Relaxed structures from a DFT study of Ca on Ga's site at the extrinsic stacking fault on (111) in GaAs (F-43m)

They can include metastable forms, forms that only their symmetry keeps from distorting, and reference structures, such as a clean host or a free molecule. Many lattices were held, and may come from another functional. Learned potentials proposed many of the starting structures, and made any amorphous part.

A periodic cell with the fault and a point defect at one site (84 As, 1 Ca and 83 Ga atoms, charge -1), relaxed in r2SCAN:
168
Lattice="12.0318 -6.9465 0 0 13.8931 0 0 0 22.9622" pbc="T T T"
Ca 12.028 6.944 0.012
As 6.015 -3.472 2.433
As 10.033 -3.479 2.428
As 4.004 0 2.428
As 8.022 0.001 2.44
As 2.001 3.468 2.428
As 6.019 3.477 2.433
As 10.03 3.481 2.427
As -0.001 6.943 2.433
As 4.011 6.947 2.441
As 8.031 6.945 2.429
As 2.003 10.426 2.428
As 0.003 0 2.741
Ga 8.025 -4.632 3.245
Ga 6.009 -1.153 3.247
Ga 10.027 -1.167 3.248
Ga 4.009 2.315 3.245
Ga 8.03 2.322 3.248
Ga 2.005 5.78 3.248
Ga 6.025 5.795 3.249
Ga 0.001 9.264 3.245
Ga 4.004 9.268 3.248
Ga 2.021 -1.166 3.328
Ga 0.002 2.331 3.328
Ga 10.016 5.782 3.329
As 8.024 -4.632 5.707
As 6.019 -1.163 5.71
As 10.032 -1.154 5.711
As 4.01 2.315 5.707
As 8.017 2.317 5.711
As 2.002 5.793 5.711
As 6.015 5.783 5.711
As 0 9.263 5.707
As 4.017 9.263 5.711
As 2.043 -1.179 5.771
As 0.002 2.358 5.771
As 9.991 5.767 5.772
Ga 10.028 -5.789 6.54
Ga 8.027 -2.314 6.528
Ga 2.007 1.158 6.54
Ga 6.015 1.153 6.528
Ga 10.024 1.161 6.529
Ga 4.007 4.633 6.529
Ga 2.01 8.109 6.528
Ga 6.019 8.1 6.528
Ga 0.002 11.577 6.54
Ga 4.036 -2.329 6.575
Ga 7.999 4.618 6.576
Ga 0.002 4.659 6.576
As 10.025 -5.788 9.011
As 4.024 -2.323 9.035
As 8.024 -2.317 9.001
As 2.009 1.159 9.012
As 6.014 1.156 9.001
As 10.027 1.16 9.001
As 0.001 4.645 9.036
As 4.009 4.63 9.002
As 8.009 4.624 9.037
As 2.006 8.106 9.001
As 6.019 8.102 9.001
As 0.001 11.574 9.011
Ga 8.021 -4.631 9.828
Ga 2.008 -1.159 9.827
Ga 6.026 -1.155 9.83
Ga 10.019 -1.151 9.831
Ga 0.001 2.317 9.827
Ga 4.012 2.316 9.829
Ga 8.019 2.305 9.831
Ga 2.013 5.796 9.831
Ga 6.006 5.792 9.832
Ga 10.025 5.787 9.827
Ga 0 9.26 9.828
Ga 4.013 9.251 9.83
As 8.018 -4.629 12.279
As 2.005 -1.158 12.277
As 6.021 -1.152 12.278
As 10.02 -1.158 12.279
As 0.001 2.314 12.278
As 4.015 2.318 12.279
As 8.025 2.308 12.279
As 2.013 5.789 12.279
As 6.012 5.795 12.279
As 10.028 5.789 12.278
As 0.001 9.257 12.279
As 4.008 9.255 12.278
Ga 6.007 -3.469 13.091
Ga 10.027 -3.474 13.1
Ga 0.001 -0.001 13.108
Ga 4.012 -0.001 13.1
Ga 8.022 -0.001 13.117
Ga 2.006 3.473 13.1
Ga 6.026 3.478 13.093
Ga 10.026 3.473 13.1
Ga 0 6.935 13.092
Ga 4.011 6.946 13.117
Ga 8.021 6.945 13.1
Ga 2.006 10.419 13.1
As 5.996 -3.462 15.55
As 10.025 -3.477 15.564
As 0.001 -0.001 15.573
As 4.009 0.003 15.564
As 8.022 0 15.58
As 2.008 3.47 15.564
As 6.038 3.485 15.551
As 10.031 3.473 15.564
As 0 6.922 15.551
As 4.011 6.946 15.581
As 8.024 6.949 15.564
As 2.002 10.419 15.564
Ga 7.997 -4.617 16.356
Ga 2.007 -1.158 16.401
Ga 6.01 -1.153 16.394
Ga 10.026 -1.167 16.395
Ga 0.001 2.315 16.401
Ga 4.036 2.33 16.357
Ga 8.03 2.319 16.395
Ga 2.007 5.78 16.395
Ga 6.024 5.794 16.395
Ga 10.028 5.789 16.401
Ga 0.001 9.233 16.356
Ga 4.004 9.266 16.394
As 7.985 -4.61 18.788
As 1.999 -1.154 18.849
As 6.008 -1.151 18.846
As 10.025 -1.168 18.847
As 0.001 2.307 18.849
As 4.047 2.337 18.79
As 8.031 2.32 18.847
As 2.006 5.778 18.847
As 6.024 5.795 18.847
As 10.034 5.792 18.848
As 0 9.219 18.789
As 4.001 9.266 18.846
Ga 9.973 -5.757 19.626
Ga 2.061 1.189 19.629
Ga 0.001 11.514 19.628
Ga 4.002 -2.31 19.672
Ga 8.011 -2.314 19.662
Ga 10.03 1.147 19.662
Ga 6.023 1.167 19.662
Ga 0 4.619 19.673
Ga 4.022 4.633 19.663
Ga 8.032 4.637 19.673
Ga 2.002 8.094 19.662
Ga 6.009 8.113 19.662
As 9.816 -5.667 22.022
As 2.213 1.276 22.025
As 0.002 11.334 22.024
As 3.994 -2.306 22.127
As 7.98 -2.279 22.119
As 10.015 1.105 22.12
As 6.066 1.178 22.119
As 0 4.612 22.128
As 8.039 4.642 22.128
As 4.05 4.666 22.12
As 2.014 8.05 22.119
As 5.964 8.121 22.119
Ga 5.999 -3.463 22.933
Ga 9.971 -3.442 22.916
Ga 4.065 0.033 22.916
Ga 8.02 0 22.941
Ga 12.03 -0.02 22.933
Ga 10.029 3.411 22.916
Ga 2.061 3.503 22.916
Ga 6.034 3.485 22.933
Ga 4.01 6.947 22.941
Ga 7.967 6.98 22.916
Ga 2.006 10.356 22.917
